Relaxed structures from a DFT study of a Si dangling bond (backed by two Si and one O) near the interface of SiO2 on Si0.75Ge0.25(001) strained to Si

They can include metastable forms and reference structures, such as a clean host or a free molecule. Learned potentials proposed many of the starting structures, and made any amorphous part.

A reaction's end (Ge20H7O69Si113, charge -1), relaxed in r2SCAN:
209
Lattice="10.8886 0 0 0 10.8886 0 0.5327 0.1803 30.2467" pbc="T T T"
O 2.819 8.194 0.155
O 8.325 2.698 0.27
Si 1.462 1.353 0.439
Si 1.663 7.098 0.603
Si 4.46 4.117 0.678
Si 3.923 9.332 0.657
Si 7.248 1.558 0.778
Si 9.47 3.756 0.83
Si 7.474 7.363 0.783
Si 9.157 9.101 0.753
Si 2.779 0.062 1.95
Si 2.849 5.426 1.862
Si 5.593 8.206 1.946
Si 8.347 5.501 1.986
Si 0.111 8.207 1.977
Si 0.163 2.552 2.056
Si 5.71 2.759 2.098
Si 8.312 10.848 2.097
Si 4.206 1.378 3.313
Si 1.505 4.055 3.285
Si 4.221 6.788 3.277
Si 1.501 9.553 3.345
Si 7.023 4.148 3.426
Si 9.716 6.804 3.381
Si 6.869 9.553 3.408
Si 9.669 1.321 3.455
Si 2.885 2.76 4.691
Ge 0.167 5.401 4.746
Si 2.876 8.17 4.666
Si 8.31 8.187 4.71
Si 8.35 2.742 4.769
Ge 5.546 5.447 4.753
Ge 0.13 10.832 4.808
Ge 5.519 10.914 4.784
Ge 1.529 1.394 6.134
Ge 1.554 6.821 6.135
Ge 6.959 6.84 6.149
Si 4.168 9.501 6.139
Ge 6.952 1.409 6.168
Si 4.197 4.07 6.151
Si 9.685 4.057 6.171
Si 9.628 9.488 6.175
Si 5.559 2.753 7.541
Si 2.881 5.432 7.546
Si 8.321 5.424 7.516
Si 5.554 8.193 7.527
Si 11.016 8.155 7.519
Si 2.855 10.877 7.523
Si 8.305 10.882 7.541
Si 0.143 2.721 7.552
Si 4.193 1.383 8.866
Si 9.65 1.367 8.911
Si 1.527 4.059 8.897
Si 6.96 4.081 8.893
Si 4.215 6.826 8.907
Si 9.663 6.793 8.874
Si 1.488 9.514 8.879
Si 6.928 9.533 8.892
Si 8.304 8.159 10.218
Si 2.892 2.732 10.276
Si 8.309 2.744 10.287
Ge 5.584 5.435 10.287
Ge 11.013 5.402 10.265
Si 2.858 8.198 10.27
Ge 5.532 10.909 10.265
Ge 11.005 10.857 10.293
Si 9.604 9.471 11.643
Ge 1.541 1.367 11.684
Ge 6.898 1.414 11.7
Si 4.228 4.066 11.693
Si 9.663 4.063 11.7
Ge 1.52 6.79 11.671
Ge 6.984 6.829 11.696
Si 4.172 9.565 11.679
Si 11.044 2.717 13.047
Si 10.942 8.101 13.007
Si 5.561 8.233 12.995
Si 8.23 10.821 12.985
Si 2.917 5.43 13.067
Si 8.341 5.428 13.096
Si 2.865 10.899 13.136
Si 5.542 2.78 13.162
Si 9.611 1.288 14.251
Si 1.423 9.428 14.317
Si 1.56 4.055 14.409
Si 4.271 6.886 14.372
Si 6.883 9.527 14.427
Si 6.981 4.133 14.504
Si 9.651 6.798 14.499
Si 4.188 1.418 14.562
Si 10.899 10.749 15.586
Si 8.377 2.649 15.703
Si 2.808 8.157 15.704
Ge 11.095 5.411 15.819
Ge 5.771 5.738 15.844
Si 8.271 8.216 15.805
Si 3.027 2.97 15.948
Ge 5.584 10.917 15.906
O 1.072 0.881 16.312
Si 10.079 3.618 16.983
Si 4.21 4.6 17.084
Si 1.818 6.573 17.125
Si 3.959 9.615 17.095
Si 9.418 9.754 17.093
Si 7.303 1.161 17.153
Si 0.809 2.006 17.448
O 2.318 2.622 17.452
Ge 6.933 7.184 17.503
O 3.03 5.603 17.657
O 8.372 10.903 17.656
H 3.03 10.54 17.802
H 9.651 3.983 18.345
O 5.019 3.977 18.356
O 1.108 7.214 18.444
O 9.998 8.969 18.417
O 6.808 2.011 18.458
Si 5.336 8.572 18.616
O 11.196 1.218 18.773
Si 6.324 3.41 19.111
O 7.55 4.48 19.149
O 9.591 6.421 19.189
Si 10.633 7.675 19.169
Si 8.007 6.036 19.378
O 5.933 9.864 19.464
O 4.744 7.546 19.764
Si 10.919 1.248 20.361
O 5.856 3.121 20.615
O 9.331 1.196 20.734
O 11.038 8.143 20.663
O 0.676 2.615 20.898
O 4.647 0.808 21.024
O 7.741 6.344 20.964
Si 5.636 10.424 20.961
O 0.697 10.785 20.973
O 3.264 2.994 21.229
Si 4.554 7.683 21.373
Si 4.719 2.365 21.471
O 1.591 4.98 21.632
Si 10.927 9.446 21.615
O 7.035 10.911 21.579
O 3.03 7.284 21.732
Si 1.789 3.362 21.794
O 4.926 9.213 21.784
Si 8.591 0.267 21.854
O 9.346 9.723 21.86
O 5.514 6.683 22.191
Si 7.015 6.133 22.406
Si 2.322 6.087 22.562
O 6.995 4.575 22.868
O 5.205 2.558 23.004
O 0.777 9.172 23.013
O 8.736 0.97 23.291
O 1.538 2.829 23.293
O 3.466 5.269 23.36
O 7.703 7.007 23.582
O 1.311 6.697 23.654
Si 6.207 3.528 23.838
H 1.986 3.229 24.047
Si 0.653 8.072 24.191
O 10.006 7.773 24.5
Si 8.082 1.22 24.744
O 7.206 2.581 24.676
O 5.348 4.399 24.897
Si 3.912 5.13 24.901
Si 8.563 7.245 24.937
O 7.165 10.82 25.149
O 2.757 4.183 25.538
O 1.378 8.617 25.503
O 4.018 6.584 25.581
O 8.684 5.828 25.721
O 9.308 1.454 25.765
O 7.933 8.391 25.901
O 5.417 8.84 25.958
H 2.816 10.612 26.091
Si 6.858 9.579 26.164
O 0.757 2.681 26.39
Si 4.521 7.677 26.675
Si 2.125 9.454 26.671
Si 10.149 2.255 26.888
Si 2.004 3.603 26.855
O 9.367 3.652 27.193
Si 8.951 5.225 27.208
O 3.228 8.422 27.304
O 3.076 2.704 27.652
O 5.255 4.174 27.673
O 1.521 4.876 27.704
O 1.036 9.972 27.743
O 6.902 10.213 27.655
O 5.383 6.852 27.777
O 10.135 6.128 27.88
O 5.32 1.45 27.954
O 7.579 5.372 28.038
O 10.324 1.21 28.116
Si 4.551 2.835 28.296
Si 6.004 5.46 28.346
Si 6.119 0.259 28.732
Si 0.519 5.594 28.753
Si 11.007 10.782 28.813
O 9.896 9.753 29.413
O 1.354 6.753 29.516
O 5.095 10.2 29.548
H 7.727 7.31 29.592
O 7.184 0.981 29.7
O 10.767 4.518 29.758
O 4.548 3.091 29.89
H 2.27 3.797 30.037
H 2.45 4.537 30.05
O 5.78 5.388 29.953
O 0.966 0.323 30.1

A reaction's end (Ge20H7O69Si113, charge -1), relaxed in r2SCAN:
209
Lattice="10.8886 0 0 0 10.8886 0 0.5327 0.1803 30.2467" pbc="T T T"
O 2.775 8.15 0.047
Si 3.354 9.694 -0.001
O 8.327 2.711 0.296
Si 1.638 7.09 0.579
Si 1.189 1.349 0.741
Si 4.39 4.108 0.651
Si 7.255 1.555 0.783
Si 7.342 7.432 0.84
Si 9.095 9.089 0.774
Si 9.402 3.822 0.871
Si 2.788 0.069 1.906
Si 2.84 5.454 1.862
Si 5.476 8.39 1.931
Si 8.276 5.567 1.97
Si 0.08 8.193 1.959
Si 5.678 2.759 2.056
Si 8.277 10.838 2.131
Si 10.899 2.679 2.225
Si 4.278 6.831 3.236
Si 4.223 1.363 3.297
Si 1.535 4.091 3.328
Si 1.49 9.543 3.303
Si 7.004 4.141 3.402
Si 9.703 6.796 3.385
Si 6.871 9.487 3.435
Si 9.613 1.276 3.529
Si 2.897 8.168 4.63
Si 2.902 2.742 4.695
Ge 5.529 5.439 4.734
Si 8.341 8.191 4.743
Si 8.314 2.749 4.79
Ge 0.16 5.412 4.766
Ge 0.148 10.807 4.82
Ge 5.536 10.889 4.777
Ge 1.533 1.389 6.137
Ge 1.556 6.848 6.123
Ge 6.957 6.827 6.134
Si 4.163 9.501 6.13
Ge 6.929 1.404 6.18
Si 4.21 4.063 6.155
Si 9.673 4.058 6.178
Si 9.651 9.474 6.21
Si 0.139 2.719 7.549
Si 2.882 5.441 7.527
Si 8.313 5.429 7.521
Si 0.149 8.154 7.548
Si 5.554 8.187 7.515
Si 2.858 10.872 7.527
Si 8.308 10.883 7.541
Si 5.558 2.751 7.561
Si 4.197 1.373 8.875
Si 9.651 1.366 8.914
Si 1.527 4.065 8.885
Si 6.965 4.079 8.902
Si 4.219 6.825 8.902
Si 9.667 6.788 8.88
Si 1.504 9.513 8.898
Si 6.929 9.526 8.886
Si 8.307 8.158 10.217
Si 2.893 2.735 10.268
Si 8.316 2.742 10.293
Ge 5.586 5.435 10.288
Ge 11.016 5.396 10.267
Si 2.873 8.194 10.279
Ge 5.538 10.899 10.268
Ge 11.008 10.855 10.296
Si 9.606 9.469 11.645
Ge 1.543 1.369 11.68
Ge 6.904 1.409 11.7
Si 4.23 4.065 11.692
Si 9.669 4.059 11.706
Ge 1.525 6.787 11.67
Ge 6.988 6.828 11.696
Si 4.183 9.561 11.689
Si 10.946 8.098 13.005
Si 5.571 8.231 13.002
Si 8.236 10.82 12.988
Si 11.05 2.715 13.053
Si 2.922 5.428 13.067
Si 8.346 5.427 13.097
Si 2.869 10.901 13.134
Si 5.549 2.778 13.159
Si 9.617 1.285 14.256
Si 1.426 9.427 14.313
Si 1.565 4.056 14.41
Si 4.276 6.882 14.373
Si 6.892 9.524 14.432
Si 6.988 4.13 14.505
Si 9.657 6.796 14.501
Si 4.196 1.417 14.559
Si 10.907 10.747 15.589
Si 8.383 2.647 15.708
Si 2.809 8.154 15.7
Ge 11.1 5.408 15.823
Ge 5.779 5.737 15.844
Si 8.283 8.216 15.808
Si 3.039 2.973 15.941
Ge 5.589 10.915 15.906
O 1.087 0.879 16.305
Si 10.089 3.61 16.987
Si 4.216 4.602 17.083
Si 1.822 6.573 17.129
Si 3.962 9.609 17.089
Si 9.428 9.753 17.098
Si 7.307 1.156 17.156
Si 0.829 2.003 17.444
O 2.335 2.621 17.445
Ge 6.944 7.179 17.501
O 3.036 5.604 17.658
O 8.379 10.902 17.659
H 3.036 10.531 17.805
O 5.021 3.974 18.354
H 9.668 3.974 18.353
O 10.005 8.969 18.425
O 6.806 2.003 18.462
O 1.115 7.214 18.451
Si 5.341 8.565 18.607
O 0.35 1.212 18.773
Si 6.325 3.405 19.11
O 7.556 4.471 19.142
O 9.598 6.42 19.197
Si 10.64 7.675 19.177
Si 8.014 6.026 19.374
O 5.929 9.863 19.451
O 4.754 7.539 19.759
Si 10.933 1.246 20.354
O 5.851 3.122 20.615
O 9.336 1.182 20.685
O 11.042 8.146 20.673
O 0.668 2.618 20.909
Si 5.634 10.424 20.947
O 4.642 0.807 21.012
O 7.743 6.321 20.962
O 0.705 10.788 20.986
O 3.256 2.996 21.227
Si 4.562 7.681 21.367
Si 4.711 2.363 21.465
Si 10.931 9.45 21.625
O 7.037 10.912 21.555
O 1.582 4.985 21.657
O 3.039 7.277 21.726
Si 8.594 0.275 21.819
Si 1.784 3.364 21.801
O 4.93 9.213 21.774
O 9.35 9.732 21.865
O 5.521 6.684 22.191
Si 7.015 6.114 22.401
Si 2.336 6.09 22.572
O 6.977 4.558 22.871
O 5.192 2.545 23.001
O 0.779 9.176 23.026
O 8.74 1.023 23.234
O 1.543 2.825 23.302
O 3.479 5.257 23.359
O 7.716 6.975 23.576
O 1.366 6.721 23.689
Si 6.192 3.511 23.841
H 1.978 3.247 24.051
Si 0.667 8.081 24.21
O 10.024 7.731 24.486
Si 8.088 1.212 24.695
O 7.193 2.562 24.677
O 5.334 4.375 24.908
Si 3.914 5.137 24.905
Si 8.58 7.213 24.926
O 7.191 10.781 25.049
O 1.341 8.656 25.539
O 2.736 4.225 25.558
O 4.047 6.604 25.557
O 9.321 1.426 25.714
O 8.699 5.804 25.725
O 7.952 8.367 25.874
O 5.442 8.861 25.998
Si 6.904 9.579 26.119
H 2.779 10.638 26.163
O 0.748 2.682 26.387
Si 4.536 7.681 26.675
Si 2.105 9.463 26.722
Si 10.137 2.226 26.857
Si 2.026 3.556 26.857
O 9.324 3.598 27.177
Si 8.948 5.179 27.205
O 3.229 8.414 27.296
O 3.12 2.604 27.558
O 7.048 10.287 27.566
O 5.277 4.144 27.664
O 1.613 4.758 27.839
O 5.38 6.827 27.767
O 1.022 9.95 27.825
O 10.175 6.01 27.883
O 5.367 1.437 28.004
O 7.587 5.363 28.043
O 10.298 1.183 28.084
Si 4.558 2.81 28.271
Si 6.008 5.442 28.342
Si 6.246 0.244 28.695
Si 0.545 5.513 28.789
Si 10.95 10.782 28.841
H 3.03 10.55 29.236
O 9.852 9.746 29.433
O 1.33 6.717 29.511
O 5.337 10.066 29.489
H 7.67 7.338 29.639
O 7.289 0.989 29.664
O 10.855 4.45 29.842
O 4.379 3.123 29.851
O 5.764 5.347 29.942
H 2.241 2.445 29.964
O 0.811 0.422 30.166

A reaction's end (Ge20H7O69Si113, charge -1), relaxed in r2SCAN:
209
Lattice="10.8886 0 0 0 10.8886 0 0.5327 0.1803 30.2467" pbc="T T T"
O 2.866 8.221 0.167
O 8.37 2.735 0.286
Si 1.461 1.397 0.387
Si 4.423 4.165 0.641
Si 1.696 7.136 0.607
Si 3.97 9.354 0.696
Si 7.297 1.589 0.788
Si 7.482 7.386 0.809
Si 9.16 9.125 0.785
Si 9.511 3.779 0.883
Si 2.775 0.102 1.925
Si 2.837 5.442 1.867
Si 5.692 2.783 2.047
Si 8.358 5.521 2.002
Si 0.129 8.227 1.981
Si 5.608 8.212 1.99
Si 0.183 2.534 2.077
Si 8.325 10.875 2.133
Si 4.214 1.395 3.298
Si 1.513 4.054 3.292
Si 4.226 6.785 3.29
Si 1.52 9.577 3.339
Si 7.015 4.151 3.407
Si 9.733 6.822 3.39
Si 6.885 9.568 3.435
Si 9.686 1.328 3.491
Si 2.902 2.769 4.695
Ge 0.174 5.406 4.75
Si 2.881 8.179 4.665
Si 8.329 8.199 4.726
Ge 5.52 0.043 4.786
Si 8.344 2.753 4.77
Ge 5.554 5.444 4.759
Ge 0.15 10.832 4.826
Ge 1.544 1.403 6.14
Ge 1.56 6.828 6.138
Ge 6.968 6.845 6.15
Si 4.173 9.511 6.139
Ge 6.955 1.419 6.175
Si 4.207 4.074 6.163
Si 9.684 4.066 6.172
Si 9.643 9.494 6.193
Si 8.325 5.431 7.522
Si 0.137 8.155 7.532
Si 5.56 8.2 7.527
Si 2.862 10.881 7.531
Si 8.312 10.891 7.547
Si 0.147 2.728 7.551
Si 5.566 2.758 7.555
Si 2.888 5.44 7.55
Si 4.2 1.384 8.876
Si 9.657 1.374 8.916
Si 1.531 4.064 8.899
Si 6.967 4.086 8.902
Si 4.222 6.833 8.911
Si 9.669 6.795 8.884
Si 1.497 9.518 8.889
Si 6.935 9.537 8.895
Si 8.309 8.162 10.224
Si 2.895 2.735 10.279
Si 8.316 2.747 10.295
Ge 5.589 5.44 10.293
Ge 11.018 5.402 10.273
Si 2.866 8.201 10.278
Ge 5.539 10.909 10.272
Ge 11.011 10.861 10.298
Si 9.609 9.473 11.649
Ge 1.546 1.369 11.69
Ge 6.905 1.415 11.705
Si 4.232 4.07 11.697
Si 9.67 4.064 11.71
Ge 1.527 6.791 11.677
Ge 6.99 6.832 11.704
Si 4.179 9.567 11.688
Si 10.947 8.101 13.012
Si 5.566 8.233 13.005
Si 8.235 10.821 12.991
Si 11.05 2.716 13.056
Si 2.922 5.43 13.075
Si 8.346 5.43 13.103
Si 2.869 10.901 13.142
Si 5.547 2.781 13.164
Si 9.615 1.286 14.257
Si 1.427 9.427 14.321
Si 1.565 4.055 14.418
Si 4.275 6.885 14.381
Si 6.891 9.524 14.435
Si 6.986 4.131 14.509
Si 9.657 6.798 14.507
Si 4.193 1.421 14.566
Si 10.903 10.746 15.591
Si 8.383 2.648 15.709
Si 2.809 8.156 15.712
Ge 11.099 5.409 15.829
Ge 5.775 5.732 15.85
Si 8.278 8.213 15.815
Ge 5.591 10.919 15.907
Si 3.031 2.969 15.957
O 1.079 0.885 16.303
Si 10.083 3.614 16.993
Si 4.212 4.599 17.094
Si 1.818 6.573 17.138
Si 3.966 9.617 17.092
Si 9.425 9.752 17.104
Si 7.308 1.159 17.158
Si 0.814 1.998 17.451
O 2.322 2.616 17.46
Ge 6.943 7.17 17.51
O 3.032 5.603 17.666
O 8.377 10.903 17.662
H 3.041 10.539 17.809
O 5.021 3.979 18.366
H 9.651 3.979 18.355
O 9.998 8.966 18.431
O 6.809 2.009 18.462
O 1.106 7.21 18.459
Si 5.341 8.561 18.603
O 11.204 1.187 18.764
Si 6.322 3.403 19.123
O 7.548 4.472 19.176
O 9.589 6.419 19.214
Si 10.632 7.673 19.187
Si 8.007 6.028 19.403
O 5.952 9.839 19.46
O 4.725 7.538 19.741
Si 10.917 1.227 20.351
O 5.842 3.098 20.62
O 9.327 1.17 20.713
O 11.035 8.143 20.681
O 0.662 2.601 20.88
O 4.65 0.773 21.009
O 7.744 6.33 20.994
Si 5.646 10.395 20.956
O 0.704 10.778 20.986
O 3.25 2.941 21.232
Si 4.537 7.665 21.35
Si 4.71 2.326 21.469
O 1.61 4.964 21.55
Si 10.937 9.444 21.638
O 7.039 10.884 21.583
O 3.006 7.291 21.705
Si 1.777 3.351 21.768
O 4.936 9.183 21.776
Si 8.592 0.265 21.855
O 9.359 9.728 21.898
O 5.478 6.636 22.151
Si 6.975 6.099 22.412
Si 2.297 6.074 22.505
O 6.956 4.539 22.865
O 5.192 2.507 23.005
O 0.795 9.162 23.035
O 8.723 1.011 23.271
O 1.496 2.872 23.281
O 3.437 5.274 23.328
O 1.237 6.644 23.569
O 7.6 6.959 23.631
Si 6.17 3.497 23.842
H 1.918 3.306 24.032
Si 0.601 8.008 24.153
O 9.931 7.757 24.378
Si 8.092 1.237 24.739
O 7.178 2.574 24.698
O 5.286 4.365 24.882
Si 3.884 5.159 24.87
Si 8.532 7.223 24.932
O 7.21 10.814 25.147
O 2.684 4.287 25.531
O 4.056 6.62 25.523
O 1.286 8.424 25.53
O 9.335 1.494 25.733
O 8.734 5.827 25.739
O 7.936 8.373 25.912
H 2.623 10.507 25.917
O 5.425 8.88 25.971
Si 6.883 9.585 26.169
O 0.77 2.717 26.431
Si 4.526 7.697 26.648
Si 2.028 9.368 26.622
Si 10.157 2.263 26.894
Si 2.05 3.606 26.862
O 9.356 3.642 27.231
Si 8.998 5.23 27.23
O 3.207 8.418 27.259
O 3.204 2.674 27.488
O 5.371 4.183 27.654
O 5.387 6.863 27.748
O 0.93 9.882 27.691
O 6.952 10.226 27.655
O 1.671 4.802 27.865
O 10.24 6.067 27.879
O 5.423 1.492 28.038
H 3.072 0.428 28.138
O 10.316 1.187 28.093
O 7.639 5.456 28.067
Si 4.609 2.871 28.261
Si 6.051 5.498 28.339
H 3.291 10.705 28.489
Si 6.216 0.267 28.766
Si 0.608 5.582 28.801
Si 10.995 10.758 28.791
O 9.88 9.769 29.445
O 1.418 6.79 29.508
H 7.733 7.356 29.616
O 5.232 10.195 29.616
O 7.316 0.972 29.703
O 4.398 3.223 29.823
O 10.885 4.553 29.863
O 5.792 5.425 29.943
O 1.006 0.326 30.034

A reaction's end (Ge20H7O69Si113, charge -1), relaxed in r2SCAN:
209
Lattice="10.8886 0 0 0 10.8886 0 0.5327 0.1803 30.2467" pbc="T T T"
O 2.818 8.192 0.125
O 8.273 2.727 0.173
Si 4.413 4.113 0.643
Si 1.674 7.107 0.624
Si 3.918 9.319 0.649
Si 1.353 1.274 0.679
Si 9.151 9.133 0.744
Si 7.236 1.569 0.788
Si 9.153 3.968 0.754
Si 7.411 7.497 0.76
Si 2.847 5.426 1.847
Si 2.832 0.031 1.983
H 9.904 3.387 1.979
Si 8.189 5.647 1.966
Si 0.09 8.211 1.961
Si 5.565 8.27 1.956
Si 5.673 2.774 2.067
Si 8.33 10.877 2.098
Si 0.311 2.423 2.348
Si 4.202 1.414 3.334
Si 4.217 6.804 3.261
Si 1.585 4.08 3.352
Si 7.003 4.157 3.397
Si 9.689 6.818 3.356
Si 1.475 9.543 3.35
Si 6.882 9.576 3.416
Si 9.639 1.248 3.579
Si 2.883 8.174 4.647
Si 2.908 2.766 4.747
Ge 0.135 5.409 4.735
Si 8.303 8.192 4.691
Ge 5.52 0.035 4.786
Si 8.337 2.787 4.761
Ge 5.535 5.456 4.75
Ge 0.145 10.79 4.883
Ge 1.546 6.831 6.118
Ge 6.965 6.848 6.146
Si 4.168 9.5 6.136
Ge 1.541 1.396 6.167
Ge 6.956 1.427 6.162
Si 4.216 4.082 6.189
Si 9.675 4.066 6.184
Si 9.613 9.447 6.205
Si 2.874 5.447 7.534
Si 8.316 5.427 7.515
Si 11.016 8.131 7.529
Si 5.551 8.193 7.516
Si 2.865 10.867 7.53
Si 8.301 10.883 7.528
Si 0.138 2.727 7.552
Si 5.58 2.761 7.551
Si 4.201 1.385 8.861
Si 9.642 1.371 8.903
Si 1.526 4.067 8.887
Si 6.973 4.082 8.898
Si 4.206 6.837 8.896
Si 9.655 6.786 8.882
Si 1.49 9.504 8.875
Si 6.925 9.533 8.881
Si 8.299 8.161 10.209
Si 2.892 2.736 10.26
Si 8.312 2.744 10.288
Ge 5.573 5.433 10.275
Ge 11.007 5.394 10.268
Si 2.858 8.198 10.268
Ge 5.531 10.906 10.261
Ge 10.998 10.853 10.279
Si 9.599 9.467 11.637
Ge 1.539 1.365 11.667
Ge 6.9 1.412 11.697
Si 4.224 4.062 11.688
Si 9.664 4.055 11.706
Ge 1.522 6.787 11.668
Ge 6.978 6.827 11.686
Si 4.17 9.565 11.678
Si 11.045 2.709 13.042
Si 10.938 8.098 12.997
Si 5.556 8.23 12.989
Si 8.229 10.813 12.98
Si 2.917 5.422 13.062
Si 8.337 5.423 13.087
Si 2.861 10.898 13.126
Si 5.537 2.776 13.154
Si 9.61 1.28 14.245
Si 1.419 9.425 14.306
Si 1.56 4.048 14.401
Si 4.269 6.881 14.365
Si 6.88 9.519 14.421
Si 6.979 4.126 14.493
Si 9.646 6.795 14.488
Si 4.184 1.414 14.553
Si 10.894 10.74 15.579
Si 8.373 2.642 15.693
Si 2.803 8.151 15.693
Ge 11.09 5.404 15.805
Ge 5.769 5.729 15.834
Si 8.27 8.211 15.798
Si 3.027 2.967 15.939
Ge 5.578 10.909 15.9
O 1.07 0.872 16.305
Si 10.073 3.613 16.971
Si 7.297 1.155 17.146
Si 4.207 4.597 17.076
Si 1.812 6.566 17.113
Si 3.956 9.599 17.091
Si 9.414 9.748 17.089
Si 0.806 2.003 17.433
O 2.315 2.617 17.443
Ge 6.938 7.168 17.496
O 3.026 5.6 17.65
O 8.368 10.899 17.654
H 3.031 10.517 17.813
H 9.647 3.977 18.335
O 5.014 3.978 18.353
O 1.101 7.206 18.435
O 9.989 8.963 18.419
O 6.802 2.006 18.454
Si 5.339 8.549 18.605
O 11.197 1.217 18.763
Si 6.316 3.404 19.107
O 7.545 4.47 19.164
O 9.588 6.414 19.202
Si 10.63 7.669 19.163
Si 8.004 6.027 19.385
O 5.936 9.842 19.455
O 4.76 7.523 19.766
Si 10.915 1.242 20.346
O 5.838 3.112 20.611
O 9.326 1.182 20.717
O 11.043 8.137 20.658
O 0.663 2.607 20.9
Si 5.637 10.405 20.947
O 4.645 0.787 21.007
O 7.746 6.325 20.981
O 0.698 10.782 20.963
O 3.251 2.964 21.252
Si 4.565 7.668 21.371
Si 4.713 2.34 21.464
O 1.591 4.971 21.616
Si 10.934 9.443 21.604
O 7.035 10.892 21.57
O 3.039 7.27 21.729
Si 8.59 0.256 21.838
Si 1.775 3.352 21.793
O 4.931 9.198 21.78
O 9.354 9.718 21.865
O 5.518 6.673 22.208
Si 7.016 6.11 22.417
Si 2.321 6.075 22.547
O 6.98 4.55 22.877
O 5.212 2.514 22.998
O 0.795 9.173 23.001
O 8.725 0.973 23.272
O 1.503 2.846 23.301
O 3.451 5.243 23.356
O 1.31 6.689 23.64
O 7.704 6.957 23.617
Si 6.195 3.495 23.837
H 1.935 3.27 24.049
Si 0.662 8.07 24.171
O 10.01 7.784 24.475
Si 8.093 1.213 24.732
O 7.202 2.564 24.689
O 5.316 4.349 24.895
Si 3.91 5.133 24.893
Si 8.589 7.231 24.946
O 7.201 10.805 25.165
O 4.069 6.597 25.538
O 1.38 8.6 25.496
O 2.723 4.267 25.587
O 9.339 1.449 25.731
O 8.771 5.833 25.759
O 7.957 8.368 25.919
O 5.444 8.846 25.956
H 2.849 10.583 26.05
Si 6.89 9.564 26.174
O 0.776 2.688 26.375
Si 2.155 9.436 26.644
Si 4.554 7.672 26.654
Si 10.17 2.241 26.861
Si 2.043 3.559 26.874
O 9.37 3.614 27.207
Si 8.991 5.194 27.233
O 3.251 8.401 27.282
O 3.155 2.605 27.545
O 5.311 4.164 27.64
O 1.088 9.977 27.73
O 6.93 10.18 27.674
O 5.414 6.838 27.752
O 1.615 4.703 27.918
O 5.409 1.456 27.967
O 10.203 6.003 27.968
O 10.356 1.204 28.09
O 7.619 5.37 28.057
Si 4.599 2.826 28.243
Si 6.035 5.454 28.336
Si 6.149 0.23 28.747
Si 11.046 10.787 28.78
Si 0.584 5.513 28.86
O 9.947 9.779 29.406
O 1.402 6.723 29.532
O 5.069 10.213 29.538
H 7.644 7.371 29.586
O 7.211 0.915 29.742
O 4.439 3.131 29.822
O 5.781 5.365 29.934
O 1.034 0.373 30.041
H 2.377 2.473 29.999
O 10.895 4.478 29.969
